Relaxed structures: P-3m1 CaCd2As2(0001) on Pnma SrH2(001)

3 cells of CaCd2As2(0001) on 2 of SrH2(001), with [01-10] along [1-10]; the film is strained by +0.6% and −4.2% in the plane and +1.4% along its normal. The learned potential PET-MAD placed the film on the substrate, for up to three pairs of terminations. DFT then relaxed up to 6 Å on each side of the interface, with the rest of the substrate held and the rest of the film rigid, and the same atoms of each slab alone.

The interface (24 As, 12 Ca, 24 Cd, 40 H and 20 Sr atoms), relaxed in r2SCAN+rVV10:
120
Lattice="3.8313 6.319 0 -3.8313 6.319 0 0 0 60.48" pbc="T T F"
H -2.866 6.107 7.493
H 0.965 6.107 7.493
H -0.958 2.343 7.943
Sr -0.955 4.748 7.888
Sr 2.876 4.748 7.888
H -0.958 8.662 7.943
H 0.958 4.014 9.127
H 0.957 10.333 9.127
Sr 0.959 1.609 9.281
Sr 0.959 7.928 9.281
H -0.961 6.146 9.909
H 2.87 6.146 9.909
H -0.96 3.001 10.911
H -0.96 9.32 10.911
Sr -2.873 4.798 11.383
Sr 0.958 4.798 11.383
H -2.873 7.244 11.657
H 0.958 7.244 11.657
H -0.958 5.398 12.681
H 2.873 5.398 12.681
Sr -0.958 7.832 12.983
Sr 2.873 7.832 12.983
H 0.958 3.328 13.461
H 0.958 9.647 13.461
H -2.873 6.488 14.508
H 0.958 6.488 14.508
Sr -0.958 4.673 14.986
Sr -0.958 10.992 14.986
H -0.958 2.239 15.288
H -0.958 8.558 15.288
H 0.958 4.08 16.324
H 0.958 10.399 16.324
Sr 0.958 1.646 16.626
Sr 0.958 7.965 16.626
H -0.958 6.15 17.104
H 2.873 6.15 17.104
H -0.958 2.991 18.151
H -0.958 9.31 18.151
Sr -2.873 4.806 18.63
Sr 0.958 4.806 18.63
H -2.873 7.24 18.932
H 0.958 7.24 18.932
H -0.962 5.418 19.949
H 2.877 5.393 19.982
Sr 2.873 7.835 20.246
Sr -0.96 7.853 20.251
H 0.939 3.311 20.727
H 0.969 9.651 20.736
H 0.951 6.526 21.745
H -2.874 6.539 21.779
Sr -0.973 4.659 22.227
Sr -0.917 11.066 22.313
H -0.966 2.249 22.568
H -0.95 8.627 22.56
H 0.983 4.137 23.497
H 0.962 10.309 23.62
Sr 0.984 1.756 23.833
Sr 0.917 7.919 23.824
H -1.058 6.193 24.176
H 2.906 6.65 24.406
Cd -0.971 5.276 25.887
Cd 2.918 7.06 26.326
Cd -0.903 9.526 26.556
As 0.327 3.093 26.797
As 0.388 7.303 27.05
As 0.545 11.496 27.277
Ca 1.764 9.377 28.83
Ca 1.624 5.214 28.857
Ca -2.142 7.302 28.853
As -0.856 9.413 30.546
As -0.855 5.195 30.566
As 2.979 7.293 30.563
Cd 0.467 3.087 31.512
Cd 0.467 7.3 31.512
Cd 0.467 11.512 31.512
Cd -0.883 5.195 33.415
Cd 2.948 7.302 33.415
Cd -0.883 9.408 33.415
As 0.434 3.089 34.383
As 0.434 7.302 34.383
As 0.434 11.514 34.383
Ca 1.708 5.194 36.09
Ca -2.123 7.301 36.09
Ca 1.708 9.407 36.09
As -0.849 5.195 37.8
As 2.982 7.302 37.8
As -0.849 9.408 37.8
Cd 0.467 3.087 38.766
Cd 0.467 7.3 38.766
Cd 0.467 11.512 38.766
Cd -0.883 5.195 40.668
Cd 2.948 7.302 40.668
Cd -0.883 9.408 40.668
As 0.434 3.089 41.636
As 0.434 7.302 41.636
As 0.434 11.514 41.636
Ca 1.708 5.194 43.344
Ca -2.123 7.301 43.344
Ca 1.708 9.407 43.344
As -0.849 5.195 45.054
As 2.982 7.302 45.054
As -0.849 9.408 45.054
Cd 0.467 3.087 46.02
Cd 0.467 7.3 46.02
Cd 0.467 11.512 46.02
Cd -0.883 5.195 47.922
Cd 2.948 7.302 47.922
Cd -0.883 9.408 47.922
As 0.44 3.089 48.865
As 0.44 7.302 48.865
As 0.44 11.514 48.865
Ca 1.728 5.196 50.569
Ca -2.104 7.302 50.569
Ca 1.728 9.409 50.569
As -0.847 5.195 52.395
As 2.984 7.301 52.395
As -0.847 9.407 52.395
Cd 0.48 3.089 53.017
Cd 0.48 7.302 53.017
Cd 0.48 11.514 53.017

The strained slab of P-3m1 CaCd2As2(0001) alone (24 As, 12 Ca and 24 Cd atoms), relaxed in r2SCAN+rVV10:
60
Lattice="3.8313 6.319 0 -3.8313 6.319 0 0 0 40.32" pbc="T T F"
Cd -0.896 5.2 6.86
Cd 2.935 7.306 6.859
Cd -0.897 9.413 6.859
As 0.429 3.094 7.488
As 0.43 7.307 7.486
As 0.429 11.519 7.49
Ca 1.683 5.201 9.312
Ca -2.147 7.308 9.309
Ca 1.684 9.414 9.31
As -0.855 5.201 11.016
As 2.976 7.307 11.016
As -0.855 9.413 11.016
Cd 0.469 3.094 11.956
Cd 0.469 7.307 11.956
Cd 0.469 11.52 11.956
Cd -0.88 5.202 13.859
Cd 2.951 7.309 13.859
Cd -0.88 9.415 13.859
As 0.437 3.096 14.827
As 0.437 7.309 14.827
As 0.437 11.521 14.827
Ca 1.711 5.201 16.534
Ca -2.12 7.308 16.534
Ca 1.711 9.414 16.534
As -0.846 5.202 18.244
As 2.985 7.309 18.244
As -0.847 9.415 18.244
Cd 0.469 3.094 19.21
Cd 0.469 7.307 19.21
Cd 0.469 11.52 19.21
Cd -0.88 5.202 21.112
Cd 2.951 7.309 21.112
Cd -0.88 9.415 21.112
As 0.437 3.096 22.08
As 0.437 7.309 22.08
As 0.437 11.521 22.08
Ca 1.711 5.201 23.788
Ca -2.12 7.308 23.788
Ca 1.711 9.414 23.788
As -0.846 5.202 25.498
As 2.985 7.309 25.498
As -0.847 9.415 25.498
Cd 0.469 3.094 26.464
Cd 0.469 7.307 26.464
Cd 0.469 11.52 26.464
Cd -0.88 5.202 28.366
Cd 2.951 7.309 28.366
Cd -0.88 9.415 28.366
As 0.443 3.096 29.309
As 0.443 7.309 29.309
As 0.443 11.521 29.309
Ca 1.73 5.203 31.013
Ca -2.101 7.309 31.013
Ca 1.73 9.416 31.013
As -0.844 5.202 32.839
As 2.987 7.308 32.839
As -0.844 9.414 32.839
Cd 0.483 3.096 33.461
Cd 0.483 7.309 33.461
Cd 0.483 11.521 33.461
